Relaxed structures: Pnnm NiSb2(101) on F-43m GaSb(110)

2 cells of NiSb2(101) on 3 of GaSb(110), with [010] along [001]; the film is strained by +0.5% and −2.9% in the plane and +1.3% along its normal. The learned potential PET-MAD placed the film on the substrate, for up to three pairs of terminations. DFT then relaxed up to 6 Å on each side of the interface, with the rest of the substrate held and the rest of the film rigid, and the same atoms of each slab alone.

The interface (33 Ga, 16 Ni and 65 Sb atoms), relaxed in r2SCAN+rVV10:
114
Lattice="0 6.1097 0 -12.9606 0 0 0 0 48" pbc="T T F"
Sb -10.806 1.736 6.745
Sb -6.486 1.736 6.745
Sb -2.165 1.736 6.745
Ga -8.648 0.458 7.525
Ga -4.328 0.458 7.525
Ga -0.007 0.458 7.525
Ga -10.796 3.026 9.082
Ga -6.476 3.026 9.082
Ga -2.155 3.026 9.082
Sb -12.958 4.568 9.21
Sb -8.637 4.568 9.21
Sb -4.317 4.568 9.21
Sb -10.797 1.552 11.317
Sb -6.477 1.552 11.317
Sb -2.157 1.552 11.317
Ga -12.958 0.015 11.353
Ga -8.637 0.015 11.353
Ga -4.317 0.015 11.353
Ga -10.8 3.055 13.499
Ga -6.48 3.055 13.499
Ga -2.16 3.055 13.499
Sb -8.64 4.582 13.499
Sb -4.32 4.582 13.499
Sb 0 4.582 13.499
Ga -8.64 0 15.659
Ga -4.32 0 15.659
Ga 0 0 15.659
Sb -10.8 1.527 15.659
Sb -6.48 1.527 15.659
Sb -2.16 1.527 15.659
Ga -10.8 3.055 17.819
Ga -6.48 3.055 17.819
Ga -2.16 3.055 17.819
Sb -8.64 4.582 17.819
Sb -4.32 4.582 17.819
Sb 0 4.582 17.819
Ga -8.64 0 19.979
Ga -4.32 0 19.979
Ga 0 0 19.979
Sb -10.8 1.527 19.979
Sb -6.48 1.527 19.979
Sb -2.16 1.527 19.979
Ga -10.8 3.055 22.139
Ga -6.48 3.055 22.139
Ga -2.16 3.055 22.139
Sb -8.64 4.582 22.139
Sb -4.32 4.582 22.139
Sb 0 4.582 22.139
Ga -4.289 0.036 24.25
Sb -6.483 1.478 24.229
Ga -8.67 0.003 24.285
Sb -2.106 1.528 24.312
Sb -10.821 1.558 24.356
Ga -12.931 6.068 24.358
Sb -4.321 4.516 26.308
Ga -6.446 2.951 26.387
Ga -2.105 3.123 26.43
Sb -8.607 4.473 26.36
Ga -10.86 3.091 26.56
Sb -0.006 4.721 26.658
Ga -4.031 6 28.434
Sb -6.35 1.294 28.464
Ga -8.636 6.006 28.466
Sb -10.679 1.55 28.746
Sb -2.272 1.81 28.716
Ga -0.09 0.159 28.975
Sb -12.47 3.303 30.543
Sb -2.736 4.663 30.475
Sb -5.845 3.176 30.585
Sb -9.087 4.563 30.658
Ni -10.16 2.387 31.199
Ni -3.51 2.399 31.188
Ni -0.412 5.465 31.241
Ni -6.852 5.368 31.372
Sb -11.034 0.141 31.925
Sb -4.554 0.2 31.924
Sb -7.781 1.523 31.934
Sb -1.261 1.562 31.989
Sb -10.205 3.182 33.641
Sb -3.656 3.216 33.624
Sb -0.463 4.568 33.635
Sb -6.936 4.541 33.74
Ni -4.616 5.42 34.348
Ni -7.884 2.342 34.364
Ni -1.374 2.361 34.398
Ni -11.104 5.402 34.352
Sb -5.534 1.539 35.032
Sb -8.798 0.132 35.061
Sb -2.297 0.14 35.064
Sb -12.023 1.505 35.07
Sb -7.941 3.198 36.774
Sb -1.461 3.198 36.774
Sb -11.177 4.571 36.768
Sb -4.697 4.571 36.768
Ni -12.118 2.372 37.479
Ni -5.638 2.372 37.479
Ni -8.878 5.4 37.479
Ni -2.397 5.4 37.479
Sb -6.579 0.157 38.108
Sb -0.099 0.157 38.108
Sb -9.823 1.502 38.111
Sb -3.343 1.502 38.111
Sb -12.326 3.168 39.985
Sb -5.846 3.168 39.985
Sb -9.087 4.602 39.984
Sb -2.606 4.602 39.984
Ni -9.984 2.301 40.42
Ni -3.504 2.301 40.42
Ni -6.745 5.468 40.417
Ni -0.265 5.468 40.417
Sb -11.024 0.193 41.258
Sb -4.543 0.193 41.258
Sb -7.781 1.469 41.257
Sb -1.301 1.469 41.257

The strained slab of Pnnm NiSb2(101) alone (16 Ni and 32 Sb atoms), relaxed in r2SCAN+rVV10:
48
Lattice="0 6.1097 0 -12.9606 0 0 0 0 24" pbc="T T F"
Sb -12.05 3.205 6.767
Sb -5.569 3.205 6.767
Sb -8.809 4.538 6.766
Sb -2.329 4.538 6.766
Ni -9.84 2.397 7.526
Ni -3.36 2.397 7.526
Ni -6.601 5.346 7.528
Ni -0.12 5.346 7.528
Sb -10.761 0.118 7.942
Sb -4.28 0.118 7.942
Sb -7.521 1.516 7.944
Sb -1.04 1.516 7.944
Sb -10.099 3.22 9.806
Sb -3.619 3.22 9.806
Sb -6.859 4.524 9.808
Sb -0.379 4.524 9.808
Ni -7.805 2.324 10.449
Ni -1.325 2.324 10.449
Ni -11.044 5.42 10.447
Ni -4.564 5.421 10.447
Sb -8.737 0.129 11.134
Sb -2.257 0.129 11.134
Sb -11.978 1.505 11.133
Sb -5.497 1.505 11.133
Sb -7.898 3.184 12.856
Sb -1.418 3.184 12.856
Sb -11.134 4.557 12.85
Sb -4.654 4.557 12.85
Ni -12.075 2.358 13.561
Ni -5.595 2.358 13.561
Ni -8.835 5.386 13.562
Ni -2.354 5.386 13.562
Sb -6.537 0.143 14.19
Sb -0.056 0.143 14.19
Sb -9.78 1.487 14.193
Sb -3.3 1.487 14.193
Sb -12.283 3.154 16.067
Sb -5.803 3.154 16.067
Sb -9.044 4.588 16.066
Sb -2.563 4.588 16.066
Ni -9.941 2.287 16.503
Ni -3.461 2.287 16.503
Ni -6.702 5.455 16.5
Ni -0.222 5.455 16.5
Sb -10.981 0.179 17.341
Sb -4.5 0.179 17.341
Sb -7.738 1.455 17.339
Sb -1.258 1.455 17.339
